Relaxed crystal structures

SrB2H6 (R3m), relaxed in r2SCAN+rVV10:
{"group": "R3m", "cell": {"a": 4.543, "c": 15.357}, "sites": [["Sr", "3a", 0, 0, 0], ["B", "3a", 0, 0, 0.2724], ["B", "3a", 0, 0, 0.3905], ["H", "9b", 0.1439, 0.8561, 0.241], ["H", "9b", 0.1436, 0.8564, 0.4222]]}

Sr2OsH6 (Fm-3m), relaxed in r2SCAN+rVV10:
{"group": "Fm-3m", "cell": {"a": 7.58}, "sites": [["Os", "4a", 0, 0, 0], ["Sr", "8c", 0.25, 0.25, 0.25], ["H", "24e", 0.2277, 0, 0]]}

Cd(BH4)2 (I41/acd), relaxed in r2SCAN+rVV10:
{"group": "I4_1/acd", "origin": 2, "cell": {"a": 7.723, "c": 12.839}, "sites": [["Cd", "8a", 0, 0.25, 0.375], ["B", "16e", -0.0356, 0, 0.25], ["H", "32g", 0.0623, -0.0017, 0.3257], ["H", "32g", 0.8698, 0.1246, 0.2373]]}

TlBH4 (P4/nmm), relaxed in r2SCAN+rVV10:
{"group": "P4/nmm", "origin": 2, "cell": {"a": 5.686, "c": 4.206}, "sites": [["Tl", "2c", 0.25, 0.25, 0.6971], ["B", "2a", 0.75, 0.25, 0], ["H", "8i", 0.25, 0.5752, 0.1715]]}

SrOsH8 (Ccce), relaxed in r2SCAN+rVV10:
{"group": "Ccce", "origin": 1, "cell": {"a": 7.237, "b": 7.349, "c": 6.889}, "sites": [["Os", "4a", 0, 0, 0], ["Sr", "4b", 0, 0, 0.5], ["H", "16i", 0.0839, 0.1741, 0.1224], ["H", "16i", 0.1685, 0.0717, 0.8575]]}

SrIrH7 (P212121), relaxed in r2SCAN:
{"group": "P2_12_12_1", "cell": {"a": 7.033, "b": 7.043, "c": 7.028}, "sites": [["Ir", "4a", 0.0011, 0.0021, -0.0039], ["Sr", "4a", 0.4974, 0.4964, 0.5061], ["H", "4a", 0.1389, 0.1345, 0.1337], ["H", "4a", 0.8677, 0.8675, 0.8565], ["H", "4a", 0.1638, 0.8375, -0.0042], ["H", "4a", 0.1506, 0.0536, 0.8279], ["H", "4a", 0.9107, 0.1731, 0.872], ["H", "4a", 0.8314, 0.0969, 0.1197], ["H", "4a", 0.9462, 0.8536, 0.1648]]}

SrIrH7 (P212121), relaxed in r2SCAN+rVV10:
{"group": "P2_12_12_1", "cell": {"a": 6.988, "b": 6.999, "c": 6.98}, "sites": [["Ir", "4a", 0.001, 0.0029, -0.0041], ["Sr", "4a", 0.4976, 0.4967, 0.5061], ["H", "4a", 0.1395, 0.1359, 0.1351], ["H", "4a", 0.8678, 0.8669, 0.8545], ["H", "4a", 0.1643, 0.8365, -0.0014], ["H", "4a", 0.153, 0.0547, 0.8274], ["H", "4a", 0.9096, 0.1736, 0.8691], ["H", "4a", 0.8313, 0.1013, 0.1195], ["H", "4a", 0.9412, 0.854, 0.1648]]}

SrRuH8 (Ccce), relaxed in r2SCAN:
{"group": "Ccce", "origin": 1, "cell": {"a": 7.127, "b": 7.398, "c": 7.022}, "sites": [["Ru", "4a", 0, 0, 0], ["Sr", "4b", 0, 0, 0.5], ["H", "16i", 0.0958, 0.172, 0.1058], ["H", "16i", 0.1586, 0.0647, 0.8467]]}

SrRuH8 (Pmmn), relaxed in r2SCAN+rVV10:
{"group": "Pmmn", "origin": 2, "cell": {"a": 5.03, "b": 5.086, "c": 6.995}, "sites": [["Sr", "2a", 0.25, 0.25, 0.2208], ["Ru", "2a", 0.25, 0.25, 0.7435], ["H", "4e", 0.25, 0.5411, 0.8424], ["H", "4f", 0.5093, 0.25, 0.8895], ["H", "8g", 0.0555, 0.0842, 0.6033]]}

SrRuH8 (P21/m), relaxed in r2SCAN+rVV10:
{"group": "P2_1/m", "cell": {"a": 4.878, "b": 5.163, "c": 7.064, "beta": 95.51}, "sites": [["Sr", "2e", 0.1984, 0.25, 0.2882], ["Ru", "2e", 0.281, 0.25, 0.7633], ["H", "2e", 0.5, 0.25, 0.6003], ["H", "2e", 0.9954, 0.25, 0.6162], ["H", "4f", 0.1171, 0.0713, 0.9082], ["H", "4f", 0.3047, 0.5493, 0.6878], ["H", "4f", 0.4467, 0.6611, 0.0831]]}

SrIrH7 (P21/m), relaxed in r2SCAN+rVV10:
{"group": "P2_1/m", "cell": {"a": 5.002, "b": 4.893, "c": 7.005, "beta": 88.97}, "sites": [["Sr", "2e", 0.2367, 0.25, 0.2529], ["Ir", "2e", 0.2602, 0.25, 0.7486], ["H", "2e", 0.4794, 0.25, 0.5772], ["H", "2e", 0.9838, 0.25, 0.619], ["H", "4f", 0.1244, 0.0501, 0.909], ["H", "4f", 0.2928, 0.5607, 0.6725], ["H", "2e", 0.5301, 0.25, 0.8829]]}

SrIrH7 (Cmcm), relaxed in r2SCAN+rVV10:
{"group": "Cmcm", "cell": {"a": 4.87, "b": 8.439, "c": 8.469}, "sites": [["Sr", "4a", 0, 0, 0], ["Ir", "4c", 0, 0.3231, 0.25], ["H", "4c", 0, 0.5158, 0.25], ["H", "8f", 0, 0.3254, 0.0531], ["H", "8g", 0.1771, 0.8703, 0.25], ["H", "8g", 0.1978, 0.1689, 0.25]]}

SrIrH7 (P21212), relaxed in r2SCAN+rVV10:
{"group": "P2_12_12", "cell": {"a": 4.972, "b": 6.989, "c": 4.917}, "sites": [["Ir", "2a", 0, 0, 0.2525], ["Sr", "2b", 0, 0.5, 0.2421], ["H", "2a", 0, 0, 0.5826], ["H", "4c", 0.2753, 0.1342, 0.2553], ["H", "4c", 0.1996, 0.8297, 0.3526], ["H", "4c", 0.0743, 0.8711, 0.989]]}
